Relaxed surfaces of ThIrH3 (P21/m)

Miller indices refer to the conventional cell with roughly a = 4.3 Å, b = 4.5 Å, c = 6.0 Å, beta = 109.7°. A slab's termination, or an adsorbate's site, needn't be the most stable one. Unless it was free, the lattice is the bulk crystal's, which may come from another functional.

A (001) slab (18 H, 6 Ir and 6 Th atoms), relaxed in r2SCAN:
30
Lattice="4.4326 0 0 0 4.5315 0 0 0 31.0506" pbc="T T F"
H 4.371 0.007 7.707
H 4.371 2.259 7.707
Th 2.244 3.399 8.535
H 1.781 1.133 8.841
Ir 0.053 1.133 8.922
Ir 0.238 3.399 10.782
H 2.956 3.399 10.828
Th 2.415 1.133 11.312
H 0.268 0.095 11.943
H 0.268 2.171 11.943
H 2.491 2.365 13.447
H 2.491 4.433 13.447
Th 0.33 3.399 14.088
Ir 2.535 1.133 14.594
H 4.268 1.133 14.573
H 0.878 3.399 16.478
Ir 2.612 3.399 16.457
Th 0.384 1.133 16.963
H 2.656 0.099 17.604
H 2.656 2.167 17.604
H 0.446 2.36 19.108
H 0.446 4.437 19.108
Th 2.732 3.399 19.738
H 2.19 1.133 20.222
Ir 0.476 1.133 20.269
Ir 0.661 3.399 22.129
H 3.365 3.399 22.209
Th 2.903 1.133 22.516
H 0.775 2.273 23.343
H 0.775 4.525 23.343

A (110) slab (24 H, 8 Ir and 8 Th atoms), relaxed in r2SCAN with the first 14 atoms held:
40
Lattice="5.9983 0 0 -1.5059 6.1575 0 0 0 27.5431" pbc="T T F"
H -0.338 3.174 11.551
H 1.819 0.44 11.926
Ir 4.605 1.975 12.07
Th 4.324 5.158 12.184
Th 1.65 2.798 12.965
Ir 1.369 5.981 13.078
H 5.66 1.358 13.222
H 0.313 4.782 13.597
H 3.713 3.701 13.946
H 2.26 0.92 14.27
H 4.154 5.996 14.619
H 0.313 3.263 14.995
Ir 3.099 4.797 15.138
Th 4.324 1.823 15.252
H -0.888 4.401 7.972
H 0.92 0.439 8.416
H 3.361 2.101 8.735
H 1.866 3.822 8.823
Ir 4.522 5.416 9.185
Th -0.277 2.463 9.326
Ir 2.854 3.141 9.985
Th 1.582 6.082 9.969
H -0.173 4.595 10.213
H 5.425 0.367 10.316
H 1.75 1.958 10.517
H 2.302 4.205 11.166
Th 0.148 5.585 16.015
Ir 1.415 2.677 16.138
H 4.167 4.126 16.24
H 2.556 5.874 16.379
H 0.355 1.453 16.59
H 0.825 3.749 17.474
H 4.329 2.569 17.748
H -1.307 6.047 17.948
Ir 3.18 1.371 18.096
Th 2.974 4.578 18.354
Ir 0.066 5.199 18.813
Th 0.444 1.895 18.921
H 4.104 0.777 19.37
H -0.821 4.034 19.651

A (11-1) slab (24 H, 8 Ir and 8 Th atoms), relaxed in r2SCAN:
40
Lattice="6.1288 0 0 1.732 6.0977 0 0 0 26.7999" pbc="T T F"
H 5.408 1.988 7.838
H 2.919 3.577 8.089
H 4.568 5.326 8.211
Th 6.736 3.986 8.597
Ir 6.348 0.866 8.69
Th 3.251 1.435 9.251
Ir 3.543 4.669 9.368
H 6.726 6.067 9.474
H 4.681 3.481 9.794
H 1.193 2.38 10.174
H 6.792 4.641 10.861
H 2.777 0.339 11.229
H 4.572 2.032 11.346
Ir 1.77 3.458 11.38
Th 0.368 0.551 11.476
Th 4.752 4.311 12.19
Ir 3.489 1.36 12.425
H 6.812 2.857 12.514
H 2.344 4.524 12.577
H 4.522 0.148 12.932
H 0.674 1.308 13.868
H 4.584 3.03 14.223
H 6.245 4.696 14.286
Ir 1.707 0.095 14.375
Th 2.176 3.242 14.61
Th 4.828 0.905 15.324
Ir 5.158 4.096 15.42
H 2.356 5.521 15.454
H 2.419 1.116 15.571
H 6.264 2.912 15.938
H 5.735 5.173 16.625
H 2.247 4.072 17.006
H 6.331 1.486 17.326
Ir 3.385 2.885 17.432
Th 1.945 0.021 17.548
Ir 4.977 0.59 18.11
Th 6.32 3.567 18.203
H 2.36 2.227 18.589
H 4.009 3.976 18.711
H 7.649 5.565 18.962

A (010) slab (18 H, 6 Ir and 6 Th atoms), relaxed in r2SCAN:
30
Lattice="4.4326 0 0 2.0378 5.6416 0 0 0 29.0128" pbc="T T F"
H 2.095 2.095 7.742
H 4.228 5.37 7.868
Ir 2.155 0.991 8.987
Th 1.998 4.414 8.951
H 4.268 3.603 9.78
H 2.127 2.26 10.089
Th 4.372 1.498 11.074
H 2.59 4.744 11.139
Ir 4.311 4.674 11.095
H 2.103 2.077 12.162
H 4.33 3.546 12.355
Ir 2.183 0.923 13.372
H 3.914 0.969 13.356
Th 2.057 4.222 13.383
H 4.339 3.572 14.415
H 2.132 2.07 14.598
Th 4.413 1.419 15.63
Ir 4.288 4.718 15.641
H 2.556 4.673 15.657
H 2.14 2.095 16.658
H 4.367 3.565 16.851
H 3.88 0.898 17.874
Ir 2.16 0.968 17.918
Th 2.098 4.144 17.939
H 4.344 3.381 18.923
H 2.203 2.039 19.233
Ir 4.315 4.65 20.025
Th 4.472 1.228 20.062
H 2.243 0.271 21.145
H 4.375 3.547 21.271

A (110) slab (24 H, 8 Ir and 8 Th atoms), relaxed in r2SCAN:
40
Lattice="5.9983 0 0 -1.5059 6.1575 0 0 0 27.568" pbc="T T F"
H 0.894 0.492 8.248
H 3.301 2.148 8.382
H 1.823 3.903 8.501
Th -0.346 2.59 8.929
Ir 4.46 5.505 9.066
Ir 2.806 3.177 9.654
Th 1.517 6.12 9.654
H -0.206 4.607 9.899
H 1.664 2.02 10.151
H 5.189 0.817 10.401
H 2.274 4.225 10.855
H -0.357 3.147 11.237
H 1.783 0.496 11.668
Ir 4.542 1.945 11.67
Th 4.344 5.159 11.886
Th 1.628 2.82 12.656
Ir 1.368 5.979 12.739
H 5.621 1.376 12.843
H 0.318 4.768 13.282
H 3.658 3.682 13.629
H 2.315 0.939 13.939
H 4.149 6.01 14.286
H 0.352 3.244 14.725
Ir 3.099 4.799 14.829
Th 4.345 1.801 14.912
Th 0.124 5.619 15.682
Ir 1.431 2.676 15.898
H 4.19 4.125 15.9
H 0.332 1.474 16.331
H 3.699 0.396 16.713
H 0.785 3.803 17.167
H 4.309 2.6 17.417
H 0.181 0.014 17.669
Ir 3.167 1.444 17.914
Th 2.95 4.658 17.914
Ir 0.007 5.273 18.502
Th 0.321 2.031 18.639
H 4.15 0.718 19.067
H 2.672 2.472 19.186
H -0.919 4.128 19.32

A (12-1) slab (36 H, 12 Ir and 12 Th atoms), relaxed in r2SCAN with the first 22 atoms held:
60
Lattice="6.1288 0 0 -2.6648 9.3341 0 0 0 27.1877" pbc="T T F"
Ir -0.922 9.182 11.454
Ir 1.721 5.086 11.772
H 4.541 3.662 12.161
Th -1.337 6.117 12.344
H 0.145 8.231 12.338
H 2.372 6.489 12.551
H 2.824 2.012 12.656
H 5.051 0.27 12.869
Th 0.404 2.385 12.863
H 0.655 4.839 13.046
Ir 3.475 3.415 13.435
Ir 3.453 8.653 13.752
H 0.145 7.229 14.142
Th 3.06 0.35 14.325
H 4.541 2.464 14.318
H 0.64 0.722 14.532
H -1.573 5.579 14.637
Th 2.136 5.952 14.844
H 0.655 3.837 14.85
H 2.387 8.406 15.026
Ir -0.922 6.982 15.416
Ir 1.721 2.886 15.733
H 0.671 7.954 7.02
H -1.721 6.076 8.14
Ir 1.573 7.197 8.211
H 2.99 1.122 8.498
H 2.908 4.328 8.573
Th -1.004 8.672 8.61
H 5.389 2.573 8.799
H 5.55 0.313 8.946
Th 0.523 4.91 8.981
Ir 3.511 5.663 9.481
Ir 0.105 1.584 9.84
H -1.918 7.018 10.196
H 2.932 0.244 10.347
Th 3.126 2.582 10.29
H 4.639 4.625 10.259
H 0.713 2.988 10.545
Th 2.14 8.197 10.878
H 0.676 6.146 10.971
H 4.975 1.365 11.076
H 4.617 1.369 16.112
H 0.123 5.922 16.217
Th 4.788 3.872 16.31
H 0.086 9.081 16.643
H 0.532 2.491 16.84
Th 0.338 0.153 16.898
H 2.289 7.444 16.929
H 2.717 5.051 16.991
Ir 3.359 1.15 17.348
Ir 3.417 6.406 17.707
H 4.043 2.421 18.242
Th 0.276 7.159 18.207
H 4.204 0.162 18.389
Th 1.803 3.397 18.578
H -2.109 7.74 18.615
H 0.474 1.613 18.689
Ir -0.773 4.872 18.977
H 2.52 5.993 19.048
H 0.128 4.114 20.168

A (210) slab (36 H, 12 Ir and 12 Th atoms), relaxed in r2SCAN:
60
Lattice="5.9983 0 0 -1.5059 9.9758 0 0 0 27.0001" pbc="T T F"
H 3.184 0.723 7.977
Th -0.811 9.586 8.174
H 0.874 3.443 8.445
H 1.609 8.558 8.812
H -0.953 7.27 8.899
Ir -0.083 2.194 9.072
Ir 2.641 9.841 9.074
H 3.3 4.951 9.228
H 1.217 1.052 9.72
Th 2.979 2.531 9.727
H 1.806 6.506 9.822
Th -0.296 5.122 9.898
H -0.458 9.188 10.447
Ir 4.439 7.906 10.46
Ir 2.793 5.537 10.738
H 5.096 3.067 10.86
H 1.683 4.26 10.971
H 3.428 0.76 11.264
H -0.399 6.988 11.355
Th 1.592 8.351 11.527
Th 5.84 0.942 11.715
H 1.799 2.431 11.898
H 2.292 6.198 12.203
H -0.344 5.097 12.276
Ir 4.519 3.823 12.375
Ir 2.894 1.457 12.722
H 1.845 0.094 12.813
H 3.625 8.947 12.833
H -0.388 2.903 13.299
Th 1.617 4.322 13.537
Th 4.356 6.763 13.463
H 0.363 8.183 13.701
H 5.634 1.016 14.187
H 2.348 2.139 14.167
Ir 3.079 9.629 14.278
Ir 1.454 7.262 14.625
H 0.319 5.989 14.724
H 3.681 4.887 14.797
H 4.174 8.655 15.102
Th 1.639 0.168 15.285
Th 4.382 2.735 15.473
H 0.374 4.098 15.645
H 4.051 0.35 15.736
H 4.29 6.826 16.03
H 0.877 8.019 16.14
Ir 3.18 5.549 16.263
Ir 1.534 3.18 16.54
H 0.433 1.898 16.553
Th 0.271 5.964 17.102
H 4.168 4.58 17.178
H 0.264 0.058 17.28
Th 2.994 8.555 17.273
H 2.674 6.134 17.772
Ir 3.332 1.245 17.926
Ir 0.058 8.892 17.928
H 0.928 3.816 18.101
H 4.365 2.528 18.189
H -0.899 7.643 18.555
Th 0.786 1.5 18.826
H 4.295 0.387 19.023

A (121) slab (36 H, 12 Ir and 12 Th atoms), relaxed in r2SCAN:
60
Lattice="7.6221 0 0 -2.1427 8.3128 0 0 0 25.4613" pbc="T T F"
H 5.033 2.311 6.499
H -1.101 8.281 7.946
H 1.244 5.962 8.043
Ir 4.857 2.567 8.11
H 4.541 7.185 8.102
H 1.675 3.248 8.223
Th 3.553 4.821 8.35
Th -0.536 4.154 8.633
H 1.74 8.121 8.708
Ir -1.611 6.942 8.833
Ir 1.227 6.715 9.542
Th 2.205 1.295 9.634
H 5.388 5.58 9.593
H -0.054 2.186 9.922
H 2.854 6.443 9.976
Th 5.807 0.493 10.172
H -1.696 8.162 10.229
H 3.049 3.547 10.298
H 0.677 5.31 10.285
Ir 4.717 3.508 10.752
Ir -0.171 3.032 11.411
H 3.861 1.297 11.461
H 1.761 0.07 11.74
H 1.439 2.658 11.657
Th -1.286 6.041 11.701
H 4.009 6.854 11.745
H 6.89 1.51 12.04
Th 2.227 5.028 12.023
H 4.583 4.361 12.183
Ir 1.208 8.082 12.189
H 2.657 2.92 13.278
Ir 3.89 7.512 13.273
Th 5.014 2.253 13.438
H 0.351 5.772 13.421
H 3.232 0.427 13.717
H 5.48 7.211 13.722
Th 0.904 1.241 13.76
H 5.802 4.623 13.804
Ir -0.211 4.25 14.05
H 3.379 5.985 14
Ir 2.524 3.774 14.709
H 6.563 1.971 15.176
H 4.192 3.735 15.164
H -0.828 7.432 15.232
Th 1.434 6.789 15.289
H 4.387 0.838 15.485
H -0.327 5.095 15.539
Th 5.036 5.986 15.827
Ir 6.014 0.566 15.919
H 1.852 1.701 15.868
Ir 1.229 0.339 16.628
Th 0.154 3.127 16.829
H 3.358 7.473 16.753
Th 3.688 2.46 17.111
H 5.566 4.033 17.239
H 2.7 0.097 17.359
H 5.997 1.32 17.418
Ir 2.384 4.714 17.351
H -1.423 7.313 17.516
H 2.207 4.97 18.962

A (014) slab (48 H, 16 Ir and 16 Th atoms), relaxed in r2SCAN:
80
Lattice="4.4326 0 0 2.0378 18.9835 0 0 0 28.9468" pbc="T T F"
H 3.788 0.06 7.548
H 3.127 17.761 8.095
H 4.286 3.257 8.454
Th 2.149 1.895 8.848
Ir 2.343 18.954 8.908
H 4.366 5.448 8.992
H 4.349 7.629 9.697
H 1.7 4.001 9.853
Ir 4.404 4.055 9.908
Th 2.221 6.275 10.141
H 4.396 9.796 10.348
Th 4.933 17.869 10.568
H 2.287 16.298 10.886
H 1.78 8.369 11.102
H 4.427 11.953 11.067
H 2.852 1.136 11.243
Ir 4.558 1.447 11.191
Ir 4.483 8.361 11.183
Th 2.285 10.624 11.503
H 4.487 14.102 11.712
H 2.508 18.841 11.735
Th 2.388 3.307 12.183
H 2.931 5.63 12.329
Ir 4.646 5.677 12.329
H 4.503 16.154 12.416
H 1.83 12.671 12.497
Ir 4.53 12.671 12.558
H 4.633 2.248 12.681
Th 2.369 14.919 12.778
H 4.676 4.181 13.088
H 4.524 18.431 13.076
Th 2.41 7.64 13.459
Ir 4.679 9.959 13.628
H 2.962 9.971 13.697
H 4.691 6.48 13.813
H 2.457 1.485 13.864
H 1.877 16.95 13.855
Ir 4.579 16.965 13.888
Th 0.334 0.263 14.085
H 4.691 8.442 14.365
H 2.493 3.835 14.582
Th 2.418 12.014 14.862
H 2.493 5.797 15.134
H 4.728 10.793 15.082
H 2.912 14.31 15.092
Ir 4.643 14.296 15.059
H 4.223 2.307 15.25
Ir 2.506 2.318 15.319
Th 4.774 4.637 15.488
H 2.509 8.097 15.859
H 4.698 12.83 15.87
Th 2.421 16.342 16.169
H 2.551 10.029 16.266
Ir 4.692 18.589 16.389
H 4.719 15.107 16.531
H 2.959 18.59 16.45
Ir 2.538 6.6 16.618
H 4.254 6.647 16.617
Th 4.797 8.971 16.764
H 2.282 12.419 17.211
H 4.735 17.159 17.235
Th 0.467 1.653 17.444
H 4.333 11.141 17.704
H 0.972 3.908 17.845
Ir 2.702 3.916 17.764
Ir 2.626 10.83 17.756
H 2.757 0.324 17.88
H 2.503 14.963 18.061
Th 4.289 13.392 18.379
H 2.788 2.481 18.599
Th 4.964 6.002 18.806
Ir 2.781 8.222 19.039
H 1.051 8.277 19.094
H 2.835 4.648 19.25
H 2.818 6.829 19.954
Ir 2.447 12.306 20.038
Th 5.035 10.383 20.099
H 2.898 9.02 20.493
H 1.662 13.5 20.852
H 3.396 12.217 21.399

A (22-1) slab (42 H, 14 Ir and 14 Th atoms), relaxed in r2SCAN:
70
Lattice="6.3389 0 0 -0.2496 11.286 0 0 0 26.8808" pbc="T T F"
H 2.759 3.913 7.93
H 5.974 2.021 8.047
Th 3.585 1.688 8.888
Th 0.435 4.339 8.856
H 3.402 10.48 8.935
H 0.388 6.747 8.972
Ir 0.607 1.117 9.105
Ir 3.663 4.795 9.08
H 4.618 7.759 9.323
H 1.399 9.413 9.286
H 1.615 2.503 9.698
H 4.801 3.523 9.664
Ir 2.283 10.48 10.219
Ir 5.515 6.715 10.271
Th 2.41 7.219 10.296
Th 5.475 9.972 10.319
H 5.274 1.08 10.482
H 1.978 4.872 10.611
H 3.108 2.199 11.147
H -0.071 3.747 11.065
H 0.097 7.903 11.069
H 3.223 9.334 11.063
H 1.151 10.457 11.46
Ir 4.1 1.036 11.838
Th 0.885 1.619 11.873
Th 4.003 4.347 11.886
Ir 0.812 4.933 11.881
H 3.584 6.724 12.246
H 1.499 7.911 12.598
H 4.641 9.384 12.551
H 4.958 2.22 12.696
H 1.75 3.771 12.715
H 5.967 4.905 13.104
Th 5.583 7.293 13.39
Ir 5.546 10.525 13.389
Ir 2.388 6.798 13.491
Th 2.351 10.03 13.491
H 2.216 1.132 13.777
H 0.094 2.266 14.166
H 3.225 3.817 14.185
H 3.293 7.939 14.33
H 0.096 9.412 14.283
H 4.35 10.599 14.635
Ir 1.032 1.104 15
Th 4.18 1.69 14.994
Th 0.96 4.419 15.008
Ir 4.083 5.001 15.043
H 0.444 6.866 15.421
H 5.076 3.838 15.734
H 1.915 2.29 15.816
H 4.711 7.989 15.818
H 1.498 9.42 15.812
H 6.205 1.165 16.27
H 2.91 4.957 16.399
Th 2.459 7.351 16.562
Th 5.523 10.104 16.585
Ir 2.419 10.608 16.61
Ir 5.651 6.843 16.661
H 3.382 2.514 17.217
H 0.229 3.534 17.183
H 0.196 7.91 17.595
H 3.315 9.564 17.558
Ir 4.521 1.242 17.801
Ir 1.238 4.92 17.775
H 4.531 6.843 17.946
H 1.207 10.576 17.908
Th 1.409 1.698 18.025
Th 4.599 4.349 17.992
H 2.209 4.016 18.834
H 5.425 2.124 18.951
